Relaxed point defects in NbTa4C5 (P63/mmc)

Each is one defect in a periodic cell, named by the atoms that it adds and removes. Nearby atoms may have rearranged, and its site needn't be the most stable one. Unless it was free, the lattice is the bulk crystal's, which may come from another functional.

One interstitial H atom (C30HNb6Ta24), relaxed in r2SCAN with the lattice free:
61
Lattice="-4.7159 -2.7228 0 4.7159 -2.7228 0 0 0 26.0842" pbc="T T T"
Ta -3.141 -3.631 1.263
Ta 0.001 -3.627 1.263
Ta -1.573 -0.908 1.263
C -1.574 -4.535 2.574
C -3.139 -1.812 2.574
C 0.001 -1.818 2.574
Ta -4.715 -2.722 3.821
Ta -1.571 -2.722 3.857
Ta 1.573 -2.722 3.857
C -3.131 -3.636 5.126
C 0.001 -3.616 5.126
C -1.583 -0.913 5.126
Nb -1.58 -4.531 6.518
H -4.715 -2.722 6.518
Nb -3.133 -1.809 6.518
Nb 0.001 -1.825 6.518
C -3.131 -3.636 7.911
C 0.001 -3.616 7.911
C -1.583 -0.913 7.911
Ta -4.715 -2.722 9.216
Ta -1.571 -2.722 9.18
Ta 1.573 -2.722 9.18
C -1.574 -4.535 10.463
C -3.139 -1.812 10.463
C 0.001 -1.818 10.463
Ta -3.141 -3.631 11.774
Ta 0.001 -3.627 11.774
Ta -1.573 -0.908 11.774
C -4.715 -2.722 13.058
C -1.571 -2.722 13.062
C 1.573 -2.722 13.062
Ta -1.569 -4.538 14.34
Ta -3.144 -1.815 14.34
Ta 0.001 -1.813 14.34
C -3.143 -3.629 15.655
C 0.001 -3.63 15.655
C -1.57 -0.906 15.655
Ta -4.715 -2.722 16.948
Ta -1.571 -2.722 16.945
Ta 1.573 -2.722 16.945
C -1.57 -4.537 18.2
C -3.143 -1.814 18.2
C 0.001 -1.814 18.2
Nb -3.143 -3.629 19.561
Nb 0.001 -3.629 19.561
Nb -1.571 -0.907 19.561
C -1.57 -4.537 20.922
C -3.143 -1.814 20.922
C 0.001 -1.814 20.922
Ta -4.715 -2.722 22.173
Ta -1.571 -2.722 22.176
Ta 1.573 -2.722 22.176
C -3.143 -3.629 23.466
C 0.001 -3.63 23.466
C -1.57 -0.906 23.466
Ta -1.569 -4.538 24.781
Ta -3.144 -1.815 24.781
Ta 0.001 -1.813 24.781
C -4.715 -2.722 26.064
C -1.571 -2.722 26.059
C 1.573 -2.722 26.059
